Relaxed surfaces of Cu2HgSnSe4 (I-42m)

Miller indices refer to the conventional cell with roughly a = 5.8 Å, c = 11.4 Å. A slab's termination, or an adsorbate's site, needn't be the most stable one. Unless it was free, the lattice is the bulk crystal's, which may come from another functional.

A (001) slab (6 Cu, 3 Hg, 12 Se and 3 Sn atoms), relaxed in r2SCAN+rVV10:
24
Lattice="5.8348 0 0 0 5.8348 0 0 0 31.4033" pbc="T T F"
Se 4.178 1.407 8.342
Cu 0 2.917 8.327
Se 1.657 4.428 8.342
Hg 0 0 9.937
Sn 2.917 2.917 10.006
Se 1.489 1.491 11.615
Se 4.345 4.344 11.615
Cu 2.917 0 12.846
Cu 0 2.917 12.843
Se 4.417 1.418 14.08
Se 1.418 4.417 14.08
Sn 0 0 15.702
Hg 2.917 2.917 15.702
Se 1.418 1.418 17.324
Se 4.417 4.417 17.324
Cu 2.917 0 18.558
Cu 0 2.917 18.56
Se 4.345 1.491 19.789
Se 1.489 4.344 19.789
Sn 2.917 2.917 21.397
Hg 0 0 21.466
Se 1.657 1.407 23.061
Cu 0 2.917 23.077
Se 4.178 4.428 23.061

A (001) slab (6 Cu, 3 Hg, 12 Se and 3 Sn atoms), relaxed in r2SCAN+rVV10 with the first 8 atoms held:
24
Lattice="5.8348 0 0 0 5.8348 0 0 0 29.7809" pbc="T T F"
Se 1.418 1.418 12.848
Se 4.417 4.417 12.848
Cu 2.917 0 14.079
Cu 0 2.917 14.079
Se 4.335 1.5 15.311
Se 1.5 4.335 15.311
Hg 0 0 16.933
Sn 2.917 2.917 16.933
Se 2.056 2.056 7.27
Se 3.779 3.779 7.27
Cu 2.917 0 8.258
Cu 0 2.917 8.258
Se 4.48 1.355 9.593
Se 1.355 4.48 9.593
Hg 2.917 2.917 11.145
Sn 0 0 11.259
Se 1.499 1.499 18.562
Se 4.336 4.336 18.562
Cu 2.917 0 19.795
Cu 0 2.917 19.795
Se 4.52 1.315 20.994
Se 1.315 4.52 20.994
Hg 2.917 2.917 22.58
Sn 0 0 22.816

A (101) slab (12 Cu, 6 Hg, 24 Se and 6 Sn atoms), relaxed in r2SCAN+rVV10 with the first 22 atoms held:
48
Lattice="7.0428 0 0 -2.2088 10.6213 0 0 0 29.8664" pbc="T T F"
Se 0.14 1.584 11.739
Se 2.557 6.894 11.739
Hg 4.626 1.1 12.335
Hg 0 6.411 12.335
Se 3.311 3.346 12.932
Se -1.315 8.657 12.932
Cu 1.104 2.703 13.634
Cu 3.521 8.013 13.634
Se 0.072 4.73 14.409
Se 2.489 10.041 14.409
Sn 4.626 4.305 14.933
Sn 0 9.616 14.933
Se 0.894 1.151 15.457
Se 3.311 6.461 15.457
Cu 5.73 0.597 16.232
Cu 1.104 5.908 16.232
Se 4.766 2.684 16.934
Se 0.14 7.994 16.934
Hg 2.209 2.2 17.531
Hg 4.626 7.511 17.531
Se 0.894 4.446 18.128
Se 3.311 9.757 18.128
Se 1.263 7.496 7.592
Se 5.737 2.486 7.759
Hg 6.638 0.242 8.201
Cu -0.465 6.865 8.927
Se 2.45 3.84 8.966
Cu 3.808 1.945 9.051
Se 4.916 8.674 9.216
Sn 2.297 8.388 9.652
Sn 0.133 3.319 9.806
Se 3.295 0.019 10.269
Se 5.644 5.317 10.359
Cu 3.329 4.751 10.971
Cu -1.183 10.088 10.972
Cu 5.768 3.703 18.897
Cu 1.149 9.014 18.871
Se 2.383 0.481 19.59
Se 4.614 5.786 19.578
Sn 6.876 0.343 20.028
Sn 2.162 5.136 20.243
Se 0.702 7.353 20.615
Cu 3.415 2.163 20.87
Se 5.712 2.407 20.886
Cu 5.341 7.499 20.954
Hg 2.611 8.517 21.638
Se 2.188 3.655 22.185
Se 4.838 9.402 22.198

A (112) slab (8 Cu, 4 Hg, 16 Se and 4 Sn atoms), relaxed in r2SCAN+rVV10 with the first 16 atoms held:
32
Lattice="7.0428 0 0 0 8.2516 0 0 0 25.2616" pbc="T T F"
Se 0.894 2.121 10.484
Se 0.894 6.131 10.484
Se 4.766 0 10.666
Se 4.698 4.126 10.76
Hg 2.209 0 11.434
Cu 5.73 2.063 11.434
Sn 2.209 4.126 11.434
Cu 5.73 6.189 11.434
Se 5.52 2.005 13.827
Se 5.52 6.247 13.827
Se 2.349 4.126 14.009
Se 2.281 0 14.103
Sn 6.835 0 14.778
Cu 3.313 2.063 14.778
Hg 6.835 4.126 14.778
Cu 3.313 6.189 14.778
Se 3.383 2.011 7.199
Se 3.383 6.241 7.199
Se 0.119 0 7.341
Se 0.308 4.126 7.283
Hg 4.855 4.126 7.897
Sn 4.696 0 8.06
Cu 1.123 2.06 8.064
Cu 1.123 6.191 8.064
Se 3.124 2.292 17.178
Se 3.124 5.959 17.178
Se 6.884 0 17.403
Hg 4.187 0 17.501
Cu 0.824 2.121 17.488
Se 6.701 4.126 17.495
Cu 0.824 6.13 17.488
Sn 4.33 4.126 18.755

A (110) slab (6 Cu, 3 Hg, 12 Se and 3 Sn atoms), relaxed in r2SCAN+rVV10 with the first 8 atoms held:
24
Lattice="7.0428 0 0 -2.2088 6.6874 0 0 0 24.6524" pbc="T T F"
Cu 3.521 0 11.324
Se 3.732 2.393 11.266
Cu -1.104 3.344 11.324
Se -0.894 5.737 11.382
Sn 0 0 13.387
Se -0.14 2.575 13.387
Hg 2.417 3.344 13.387
Se 2.345 6.013 13.387
Se -0.7 5.597 6.89
Se 3.689 2.424 7.201
Cu 3.222 0.187 7.743
Cu 5.667 3.569 7.743
Hg -1.958 6.506 8.926
Sn 2.439 3.328 9.219
Se -0.018 2.517 9.35
Se 2.438 5.915 9.35
Se -0.959 5.784 15.442
Cu 3.495 0.016 15.461
Se 3.699 2.417 15.493
Cu 5.915 3.364 15.461
Hg 6.487 0.402 17.128
Se -0.027 2.852 17.519
Se 2.118 5.818 17.519
Sn 2.601 3.211 17.818
